Relaxed structures: amorphous Si71H29 at 2.253 g/cm³

A learned potential made each cell by melting and quenching, and DFT then relaxed it at 0 K.

A cell of the glass, at a fixed density (H36Si88), relaxed in r2SCAN+rVV10:
124
Lattice="12.2723 0 0 0 12.2723 0 0 0 12.2723" pbc="T T T"
Si 6.339 6.068 0.012
Si 8.828 2.84 0.124
Si 6.232 10.372 0.096
Si 11.784 6.158 0.152
Si 8.434 9.608 0.223
Si 2.273 9.364 0.294
Si 0.433 3.994 0.351
H 11.46 9.245 0.479
H 3.123 6.435 0.618
H 9.127 10.868 0.628
Si 0.127 10.405 0.657
Si 5.788 0.267 0.831
Si 1.683 1.009 0.918
Si 4.39 3.714 0.884
H 5.799 3.2 0.962
H 1.609 4.471 1.159
Si 4.374 5.975 1.301
H 1.949 11.904 1.408
Si 7.842 1.232 1.479
H 10.692 1.554 1.543
Si 12.067 2.1 1.624
H 8.865 0.208 1.826
Si 9.339 4.415 1.799
Si 7.782 6.149 1.809
Si 8.711 8.258 2.011
H 0.076 10.731 2.109
Si 3.072 2.386 2.152
H 0.401 7.797 2.291
Si 11.191 5.722 2.352
Si 2.994 9.684 2.462
H 10.061 8.511 2.57
H 7.513 1.945 2.75
Si 4.588 0.827 2.8
H 6.72 11.916 2.909
H 8.944 3.682 3.024
H 0.103 2.292 3.06
Si 4.864 8.557 3.203
H 10.586 6.729 3.265
Si 1.213 8.476 3.34
Si 7.127 9.046 3.449
H 10.701 12.113 3.361
H 1.685 0.058 3.544
Si 4.031 5.969 3.556
Si 2.563 4.043 3.657
Si 6.391 5.713 3.712
Si 3.01 11.664 3.701
Si 0.373 4.762 3.881
H 10.208 2.614 4.025
Si 7.18 11.21 4.127
H 8.464 11.829 4.541
Si 5.619 1.789 4.629
H 9.738 8.241 4.55
Si 11.423 11.835 4.634
H 8.188 3.195 4.764
Si 6.826 3.774 4.841
Si 2.523 7.278 4.802
Si 11.228 3.237 4.914
Si 12.255 9.657 4.907
H 6.797 0.97 4.992
H 1.624 1.696 5.041
Si 7.145 7.432 5.078
H 6.09 11.275 5.126
Si 4.007 8.997 5.307
H 8.963 5.107 5.392
Si 0.239 1.428 5.537
H 8.461 7.044 5.609
Si 0.756 6.125 5.713
Si 10.375 8.587 5.84
Si 3.176 3.908 5.862
H 7.689 9.945 5.914
Si 3.197 11.232 6.02
H 8.022 1.4 6.266
Si 10.033 4.638 6.313
Si 4.264 2.043 6.504
Si 5.443 7.797 6.57
Si 10.183 11.763 6.576
Si 4.442 5.718 6.676
Si 1.332 9.991 6.726
Si 11.109 6.642 6.849
Si 8.796 9.983 6.909
H 6.146 10.244 6.931
Si 6.464 4.683 6.982
H 9.937 0.877 7.06
Si 1.568 4.677 7.283
H 8.848 6.868 7.542
Si 5.032 11.017 7.505
Si 2.721 0.8 7.66
Si 7.882 1.703 7.706
H 5.596 0.087 7.845
Si 0.41 1.088 7.829
Si 11.958 11.152 7.92
Si 5.88 2.73 7.971
Si 9.379 3.42 8.185
Si 7.701 6.202 8.223
Si 2.89 6.327 8.255
Si 2.27 8.597 8.3
H 8.105 0.452 8.48
Si 6.241 7.896 8.745
Si 7.78 9.606 8.994
Si 11.281 2.532 9.054
Si 11.711 6.543 9.09
Si 0.359 4.363 9.156
Si 3.811 10.084 9.263
Si 3.282 0.011 9.78
Si 8.683 4.958 9.843
Si 0.624 8.386 9.868
Si 11.353 10.144 9.922
H 9.191 0.927 10.147
Si 5.49 2.918 10.167
Si 6.919 11.38 10.359
Si 3.212 6.15 10.507
Si 9.41 8.88 10.507
Si 1.509 3.169 10.737
Si 10.105 6.582 10.742
Si 5.191 7.358 10.748
Si 5.257 0.73 10.829
H 8.182 12.01 10.835
Si 1.465 0.843 10.909
Si 10.275 1.564 10.936
Si 3.638 3.933 10.992
Si 7.159 4.067 11.28
Si 11.743 11.97 11.35
Si 4.353 9.409 11.418
Si 1.495 7.306 11.716

A cell of the glass, at a fixed density (H36Si88), relaxed in r2SCAN+rVV10:
124
Lattice="12.2723 0 0 0 12.2723 0 0 0 12.2723" pbc="T T T"
H 2.862 0.088 0.138
Si 7.345 7.677 0.203
H 3.05 9.95 0.225
H 5.109 5.227 0.377
Si 9.267 6.373 0.365
Si 10.552 10.1 0.36
H 5.189 11.74 0.381
H 3.727 6.817 0.515
H 10.389 11.58 0.493
Si 8.702 2.44 0.644
Si 0.841 7.387 0.73
H 0.089 10.82 0.801
H 8.205 11.925 0.86
H 3.521 3.403 0.958
H 7.532 1.647 1.091
H 1.469 6.075 1.078
Si 10.893 1.845 1.18
Si 8.179 4.557 1.216
H 4.951 9.117 1.181
Si 12.101 3.821 1.269
H 6.573 7.585 1.473
Si 2.552 0.193 1.581
Si 10.943 7.361 1.643
H 7.124 9.974 1.772
H 2.145 1.586 1.874
H 5.666 3.477 2.141
Si 0.845 10.988 2.063
Si 1.848 8.91 2.187
H 11.095 0.896 2.311
Si 4.187 3.577 2.272
Si 4.164 9.249 2.437
Si 10.387 9.395 2.548
H 5.543 12.13 2.636
Si 11.623 5.502 2.769
Si 8.065 9.49 2.813
H 7.037 0.708 2.928
Si 4.206 11.581 2.96
H 1.178 3.016 3.081
H 3.816 2.452 3.174
H 10.074 2.342 3.398
Si 8.148 5.254 3.39
Si 3.532 5.422 3.531
H 8.016 2.747 3.618
Si 1.281 5.831 3.894
Si 8.05 7.51 3.926
Si 11.677 11.238 3.883
Si 7.776 1.343 4.047
Si 4.471 7.518 3.976
Si 1.126 8.088 4.245
Si 0.722 2.652 4.486
Si 10.155 5.1 4.457
Si 10.75 2.929 4.57
H 5.7 3.732 4.572
H 6.387 11.437 4.629
Si 9.522 12.139 4.607
Si 7.692 10.708 4.722
Si 3.383 0.034 5.041
Si 1.062 0.428 4.965
Si 6.765 4.627 5.105
Si 11.598 9.203 5.115
Si 6.267 6.891 5.235
Si 9.56 8.234 5.589
Si 2.972 8.394 5.559
Si 3.623 4.331 5.66
Si 1.318 4.501 5.767
Si 6.457 1.546 6.008
Si 4.163 2.057 6.039
Si 10.169 6.214 6.501
Si 3.386 10.495 6.5
Si 10.246 0.319 6.74
Si 9.944 2.567 6.679
Si 8 9.586 6.653
Si 7.784 3.423 6.938
Si 0.258 0.215 7.109
Si 6.339 8.131 7.107
Si 12.231 5.525 7.309
Si 0.046 8.9 7.377
Si 4.369 5.368 7.619
Si 3.253 7.422 7.685
H 5.848 5.378 7.784
Si 1.467 10.643 7.808
Si 6.426 0.233 7.911
H 4.962 0.045 8.123
Si 11.46 3.553 8.136
Si 8.66 5.304 8.108
Si 4.606 9.311 8.065
Si 3.172 2.118 8.185
Si 0.883 2.021 8.37
Si 1.133 7.026 8.61
Si 9.557 11.535 8.579
Si 7.488 10.62 8.656
Si 10.682 9.575 8.833
Si 6.971 2.299 8.92
Si 7.276 7.01 8.863
H 3.451 0.932 9.044
H 5.721 3.041 9.216
Si 3.55 4.08 9.358
Si 9.095 8.186 9.708
Si 10.043 4.309 9.77
Si 1.676 10.644 10.089
Si 5.369 9.77 10.2
Si 9.732 0.57 10.416
Si 2.057 5.541 10.392
Si 8.676 2.599 10.547
H 4.493 3.913 10.501
H 5.129 0.669 10.588
Si 10.363 6.428 10.626
H 2.026 12.012 10.552
Si 1.052 2.17 10.658
Si 5.879 7.491 10.673
H 6.657 4.891 10.807
Si 0.171 7.497 10.785
Si 11.918 9.748 10.769
Si 3.251 9.37 11.134
H 2.407 1.812 11.171
Si 3.614 7.069 11.313
Si 5.787 11.802 11.291
Si 0.418 4.245 11.423
Si 11.693 0.862 11.551
Si 8.555 9.429 11.618
Si 8.072 11.691 11.66
H 0.157 11.89 11.785
H 5.852 3.005 12.041
Si 6.263 4.428 12.17

A cell of the glass, at a fixed density (H36Si88), relaxed in r2SCAN+rVV10:
124
Lattice="12.2723 0 0 0 12.2723 0 0 0 12.2723" pbc="T T T"
H 5.843 11.402 0.086
Si 10.417 0.107 0.39
H 1.936 1.094 0.391
H 4.073 2.168 0.439
H 1.486 3.345 0.515
Si 9.761 8.612 0.481
Si 3.386 0.866 0.613
Si 3.036 5.715 0.731
H 2.929 10.469 0.8
Si 8.884 10.766 0.754
Si 9.195 2.042 0.962
Si 2.713 9.015 0.994
Si 7.716 7.689 1.227
Si 7.45 5.406 1.439
Si 11.866 5.337 1.639
H 5.5 7.45 1.742
H 1.039 11.952 1.702
H 6.32 0.987 1.944
Si 11.36 9.432 1.928
Si 4.029 7.421 2
Si 11.887 11.67 1.972
Si 7.141 2.223 2.14
H 0.917 4.86 2.112
H 2.812 2.724 2.179
Si 10.522 3.484 2.218
H 1.11 6.986 2.275
Si 3.382 4.087 2.351
Si 1.046 8.465 2.438
Si 5.75 4.134 2.499
H 5.179 9.383 2.635
Si 7.783 10.909 2.74
Si 3.763 12.18 2.715
H 2.607 11.291 3.047
Si 9.017 5.029 3.099
Si 5.547 10.754 3.095
Si 10.703 6.561 3.222
Si 7.997 8.707 3.31
H 1.016 2.459 3.407
Si 11.861 2.483 3.841
Si 10.234 8.739 3.773
Si 11.184 0.274 3.977
H 5.611 7.07 3.969
H 0.964 5.259 4.063
Si 7.893 1.901 4.283
Si 2.418 5.031 4.291
Si 3.416 7.148 4.289
Si 8.917 12.159 4.259
Si 3.862 1.163 4.639
Si 1.643 8.55 4.623
H 2.739 2.12 4.696
Si 6.831 7.412 4.775
Si 5.948 4.25 4.881
H 2.169 9.873 5.029
Si 7.916 5.357 5.09
Si 5.907 2 5.419
Si 11.172 6.027 5.404
Si 5.847 10.672 5.421
Si 11.321 3.749 5.714
Si 12.137 11.477 5.739
H 1.331 11.658 5.673
Si 11.111 9.392 5.84
Si 9.261 2.669 6.021
Si 7.929 11.482 6.225
Si 0.313 7.643 6.268
Si 3.995 11.81 6.26
Si 2.7 4.183 6.436
H 9.87 1.366 6.463
Si 4.144 7.356 6.53
H 2.967 10.749 6.451
Si 4.777 5.136 6.644
H 2.657 2.717 6.713
Si 6.017 8.712 6.667
Si 9.237 6.242 6.755
H 11.646 12.172 6.951
Si 9.361 9.941 7.262
Si 6.712 0.888 7.392
H 0.72 10.156 7.363
Si 8.065 8.072 7.69
Si 11.909 4.048 7.921
Si 2.21 7.47 7.887
Si 8.14 3.281 8.001
H 11.834 1.002 8.134
Si 1.633 5.176 8.212
H 1.561 0.047 8.303
H 9.905 0.474 8.29
Si 5.956 4.052 8.306
Si 4.56 0.207 8.4
Si 1.442 9.618 8.549
Si 9.835 4.889 8.561
Si 5.815 10.432 8.705
Si 0.106 2.079 8.971
Si 9.846 11.415 8.973
H 1.581 1.983 9.08
Si 2.52 11.571 9.159
Si 4.434 2.456 9.255
Si 7.654 11.592 9.649
Si 7.829 1.672 9.735
H 9.336 9.28 9.838
Si 2.831 4.057 9.911
Si 7.69 7.338 9.86
Si 3.282 7.462 10.035
Si 6.385 5.442 10.138
H 0.217 0.14 10.295
Si 4.756 9.182 10.432
Si 0.132 9.373 10.445
Si 10.319 8.395 10.524
Si 9.963 6.118 10.559
H 2.272 11.899 10.582
Si 11.41 11.481 10.701
Si 5.939 2.177 10.981
Si 11.593 2.668 11.017
Si 4.226 5.592 11.009
Si 9.287 2.861 11.114
H 4.056 10.266 11.182
Si 1.144 4.024 11.508
Si 8.182 4.875 11.544
Si 1.577 7.92 11.566
Si 6.698 8.589 11.57
Si 7.069 10.854 11.724
Si 0.113 6.077 11.76
H 5.868 0.992 11.856
H 6.034 3.344 11.908
H 3.882 12.197 11.861
H 11.853 1.661 12.113

A cell of the glass, at a fixed density (H36Si89), relaxed in r2SCAN+rVV10:
125
Lattice="12.3179 0 0 0 12.3179 0 0 0 12.3179" pbc="T T T"
Si 10.407 10.109 0.029
Si 7.723 0.035 0.079
Si 7.079 7.77 0.131
H 7.82 5.057 0.24
Si 5.547 9.449 0.288
Si 1.184 5.834 0.356
Si 0.425 9.841 0.381
H 1.292 4.365 0.607
Si 10.569 2.528 0.677
H 4.147 3.526 0.694
Si 3.322 6.602 0.692
H 0.711 8.408 0.659
Si 11.287 6.401 0.764
Si 0.008 0.961 0.854
H 2.56 9.748 1
Si 8.308 2.054 1.051
H 1.14 1.865 1.224
Si 3.64 8.781 1.336
H 7.165 6.952 1.362
H 5.632 2.109 1.6
Si 6.85 10.806 1.573
Si 4.462 1.208 1.794
H 3.933 5.751 1.761
Si 11.115 4.415 1.911
H 8.493 5.741 1.915
H 2.431 3.66 2.073
H 7.821 9.875 2.217
Si 0.213 11.324 2.184
Si 10.905 7.989 2.431
Si 10.437 10.298 2.352
H 0.087 4.242 2.621
H 1.738 7.325 2.789
H 3.799 8.887 2.831
Si 2.896 2.507 2.879
Si 9.093 4.839 2.932
Si 5.823 4.341 3.025
Si 5.373 11.808 3.036
Si 7.71 3.003 3.053
H 9.768 7.454 3.247
H 1.71 1.756 3.362
H 6.787 7.444 3.393
H 11.596 2.661 3.537
H 4.476 7.125 3.476
Si 0.544 7.667 3.61
Si 5.759 6.477 3.849
H 6.335 0.153 3.984
Si 1.643 11.291 4.047
H 11.095 5.176 4.076
H 2.879 5.826 4.107
H 6.258 9.58 4.174
H 10.498 1.006 4.272
Si 3.86 10.522 4.274
Si 9.309 10.625 4.402
Si 4.354 3.295 4.462
Si 12.075 5.929 4.892
Si 11.945 2.609 4.978
Si 8.625 5.805 4.961
Si 7.648 1.946 5.077
Si 0.739 9.405 5.103
Si 7.357 9.635 5.186
Si 9.496 0.462 5.262
Si 1.035 0.798 5.366
Si 3.203 5.077 5.359
H 2.331 1.51 5.622
Si 5.399 1.713 5.789
Si 1.069 4.286 5.835
Si 10.83 9.518 5.758
Si 10.32 7.22 5.946
Si 7.394 7.449 6.037
Si 4.443 11.924 6.038
Si 8.191 3.915 6.227
Si 5.187 6.171 6.215
H 2.22 6.899 6.182
H 4.808 9.215 6.245
Si 10.357 3.206 6.679
Si 6.537 11.148 6.759
Si 1.397 8.002 6.853
Si 4.868 8.167 7.314
Si 0.759 12.214 7.447
Si 10.103 1.058 7.533
Si 6.364 4.637 7.538
Si 11.994 4.498 7.642
Si 11.824 6.776 7.709
Si 11.329 10.643 7.748
H 2.192 2.65 7.757
Si 7.988 0.224 7.903
Si 5.286 2.627 7.927
Si 8.883 7.07 7.857
Si 3.058 11.977 7.918
H 6.24 10.383 8.011
H 3.138 5.324 8.108
H 0.458 1.088 8.293
Si 3.184 1.921 8.605
Si 2.887 8.378 8.569
Si 9.303 10.935 8.957
Si 6.264 8.607 9.136
Si 7.785 5.458 9.192
Si 6.841 1.608 9.309
Si 2.925 6.179 9.317
Si 8.551 8.833 9.281
Si 0.09 9.367 9.328
Si 3.267 10.395 9.637
H 0.952 2.846 9.774
Si 12.313 3.973 9.804
Si 10.842 1.042 9.878
Si 11.548 7.344 9.906
Si 8.23 3.367 10.042
Si 0.958 5.932 10.415
Si 6.391 6.758 10.519
Si 5.408 10.291 10.47
Si 10.411 3.144 10.747
Si 2.465 1.812 10.805
H 4.765 2.722 10.826
Si 1.288 10.687 10.766
Si 5.968 0.18 10.91
Si 0.529 0.529 10.927
Si 4.379 5.848 11.056
Si 9.585 11.831 11.079
Si 9.95 6.248 11.175
H 2.335 3.101 11.536
Si 9.085 8.374 11.521
Si 5.005 3.786 11.837
Si 3.931 0.473 12.012
Si 7.304 3.738 12.121
H 3.306 11.459 12.264

A cell of the glass, at a fixed density (H36Si88), relaxed in r2SCAN+rVV10:
124
Lattice="12.2723 0 0 0 12.2723 0 0 0 12.2723" pbc="T T T"
Si 0.595 6.375 0.129
Si 11.576 10.438 0.135
Si 4.521 0.894 0.203
Si 3.62 9.576 0.236
Si 7.843 1.949 0.399
Si 2.949 6.149 0.534
Si 8.195 6.923 0.522
Si 0.159 1.871 0.632
Si 7.444 10.344 0.638
Si 0.947 11.974 0.71
Si 5.941 6.684 1.025
Si 5.263 11.128 1.019
Si 2.075 3.022 1.22
Si 1.864 8.637 1.571
Si 5.923 4.497 1.779
Si 10.022 3.993 1.973
Si 3.372 1.354 2.143
Si 11.897 5.393 2.053
Si 10.501 9.96 2.097
Si 11.004 1.922 2.428
Si 9.368 7.815 2.406
Si 7.979 1.041 2.54
Si 3.357 7.159 2.55
Si 1.595 0.116 2.944
Si 7.925 4.576 2.903
Si 9.943 12.138 2.859
Si 7.227 9.869 3.04
Si 1.265 4.119 3.077
Si 5.759 7.973 3.074
Si 0.208 9.134 3.133
Si 6.132 11.917 3.113
Si 11.326 7.085 3.461
H 3.17 9.683 3.785
Si 0.48 2.045 3.88
Si 4.894 4.373 3.861
Si 7.701 6.712 3.854
Si 2.888 5.487 4.035
Si 4.024 2.316 4.069
Si 8.128 2.676 4.233
Si 2.143 10.614 4.34
H 11.642 10.669 4.949
Si 5.33 0.79 5.048
H 2.866 2.449 5.014
Si 8.585 9.631 5.04
Si 10.271 11.25 4.98
Si 10.437 6.13 5.4
Si 5.004 7.949 5.355
H 1.969 8.049 5.435
Si 9.758 3.867 5.48
H 1.009 6.188 5.694
Si 11.555 2.417 5.79
Si 2.931 6.971 5.774
Si 3.67 11.709 5.813
Si 7.744 1.063 5.95
Si 6.683 6.49 6.036
Si 5.66 4.389 6.075
Si 7.2 11.001 6.283
Si 10.045 0.743 6.415
H 0.167 8.877 6.368
Si 1.178 9.961 6.367
Si 5.093 10.022 6.436
Si 9.392 7.898 6.508
H 2.067 3.543 6.618
H 1.185 1 6.778
H 4.374 4.686 6.797
Si 0.027 5.819 6.754
Si 6.075 2.214 6.92
H 0.536 11.183 6.92
H 10.546 8.608 7.146
Si 0.686 3.629 7.164
H 2.819 6.556 7.199
H 2.325 9.63 7.258
Si 2.495 0.641 7.382
H 3.182 1.91 7.702
Si 9.458 3.824 7.85
H 0.158 6.83 7.827
H 4.871 9.541 7.829
H 10.901 10.761 7.889
Si 7.746 7.076 7.976
H 10.786 4.382 8.276
Si 9.586 1.594 8.474
Si 7.762 10.705 8.484
H 0.67 3.159 8.569
H 5.086 6.489 8.632
H 2.233 12.145 8.619
H 1.285 8.277 8.682
H 2.955 3.834 8.776
H 0.228 0.621 9.007
H 3.249 7.919 8.979
Si 9.989 10.418 9.008
H 8.32 1.23 9.161
Si 5.7 1.792 9.16
Si 8.068 5.113 9.213
H 0.212 10.341 9.188
H 10.035 7.233 9.358
Si 6.92 8.748 9.36
H 4 10.352 9.395
H 4.257 1.704 9.523
H 11.81 5.687 9.521
H 5.453 8.776 9.547
H 5.039 4.548 9.6
Si 3.956 6.757 9.563
Si 11.368 1.147 9.811
Si 1.089 9.279 9.753
Si 2.661 4.785 9.882
Si 6.656 12.092 9.957
Si 6.255 3.853 10.091
Si 10.153 8.459 10.204
Si 2.959 10.459 10.445
H 5.506 11.278 10.448
H 1.997 1.367 10.496
Si 0.425 5.003 10.496
Si 10.331 11.693 10.915
Si 11.636 2.989 11.096
H 10.465 5.984 11.249
Si 2.555 0.268 11.342
Si 9.077 5.422 11.275
Si 8.102 8.698 11.367
Si 12.11 8.4 11.466
Si 4.443 7.516 11.721
Si 8.2 12.187 11.713
Si 3.44 4.045 11.957
Si 9.564 3.366 12.078
Si 5.696 3.017 12.262

A cell of the glass, at a fixed density (H36Si88), relaxed in r2SCAN+rVV10:
124
Lattice="12.2723 0 0 0 12.2723 0 0 0 12.2723" pbc="T T T"
Si 6.983 10.312 0.185
H 8.738 3.002 0.522
H 3.43 6.532 0.484
Si 10.337 7.962 0.463
H 1.457 12.166 0.455
Si 5.95 1.61 0.55
H 8.959 0.537 0.774
H 6.703 4.702 0.839
Si 11.3 5.884 0.812
Si 7.579 0.094 1.11
H 8.576 5.487 1.219
Si 6.35 7.475 1.21
Si 5.001 9.422 1.214
Si 12.158 9.078 1.314
Si 8.352 8.734 1.383
Si 11.394 11.265 1.482
Si 0.902 2.962 1.629
Si 4.172 0.611 1.702
Si 6.291 3.606 1.759
Si 3.089 6.025 1.852
H 9.989 11.093 1.942
H 10.194 1.799 1.988
Si 0.937 5.252 2.004
Si 9.629 5.1 2.231
Si 10.982 2.949 2.506
H 1.814 0.167 2.61
Si 2.903 2.302 2.755
Si 4.278 4.236 2.778
Si 5.137 10.646 3.198
Si 0.504 12.036 3.191
Si 8.073 3.545 3.265
Si 3.252 7.829 3.305
Si 0.944 8.345 3.256
Si 6.961 12.076 3.325
H 9.54 0.554 3.429
Si 5.897 6.849 3.433
H 7.153 6.004 3.532
H 8.591 2.192 3.559
Si 8.785 8.857 3.635
H 6.628 1.109 3.949
Si 9.595 6.685 4.018
H 7.963 11.399 4.22
Si 0.488 5.068 4.286
Si 6.552 8.954 4.251
Si 1.071 10.238 4.568
H 5.414 2.574 4.7
Si 11.813 7.139 4.689
Si 10.553 9.93 4.733
Si 9.962 12.195 4.701
Si 11.411 3.218 4.799
Si 3.464 10.723 4.83
Si 4.566 5.335 4.858
Si 2.104 1.93 4.959
H 1.846 4.944 4.953
Si 12.121 0.997 5.052
Si 8.376 4.984 5.065
Si 3.249 7.247 5.748
H 5.899 12.005 5.934
Si 3.5 0.44 6.07
Si 4.864 2.3 6.067
Si 2.993 3.753 6.069
H 9.981 9.6 6.093
Si 6.477 5.303 6.258
Si 9.854 3.865 6.424
Si 4.217 9.224 6.428
Si 0.998 7.501 6.465
Si 6.502 9.207 6.54
Si 8.786 0.25 6.658
Si 0.967 9.88 6.983
Si 6.79 11.48 7.019
Si 0.089 12.152 7.115
H 10.587 4.802 7.314
H 8.8 7.163 7.272
Si 6.427 3.293 7.427
Si 7.307 7.205 7.373
Si 8.545 2.345 7.643
H 5.058 5.507 7.77
Si 3.71 6.144 7.849
H 0.6 2.983 7.985
Si 10.288 11.442 8.03
Si 2.144 4.428 8.131
H 10.715 8.069 8.106
H 10.718 2.084 8.17
Si 2.999 9.922 8.226
H 11.417 5.951 8.338
Si 11.322 9.411 8.271
Si 12.152 1.741 8.43
Si 0.604 6.206 8.38
Si 3.526 12.163 8.358
H 6.941 7.084 8.802
Si 5.758 12.097 9.057
H 8.581 5.232 9.16
H 7.295 9.444 9.299
Si 5.907 3.7 9.614
H 1.226 10.941 9.593
H 9.976 6.866 9.736
H 11.23 5.007 9.939
Si 8.573 1.797 9.954
Si 3.716 6.889 10.014
H 9.265 9.141 9.952
Si 4.199 9.122 10.077
Si 9.551 12.028 10.148
Si 2.668 1.03 10.18
Si 2.581 3.388 10.241
Si 0.164 10.1 10.24
Si 6.299 10.114 10.175
Si 7.739 4.895 10.354
Si 6.302 1.616 10.47
Si 1.447 6.833 10.5
H 6.218 7.566 10.455
H 8.477 11.046 10.488
Si 0.376 1.137 10.563
Si 9.357 7.839 10.667
Si 4.301 4.785 10.814
Si 11.183 4.438 11.303
Si 7.237 6.938 11.335
Si 9.149 3.434 11.431
H 1.275 5.624 11.358
Si 11.37 11.757 11.483
Si 0.723 3.102 11.616
Si 1.25 8.764 11.773
Si 3.27 9.869 12.016
H 4.756 4.631 12.219
Si 2.87 12.149 12.225
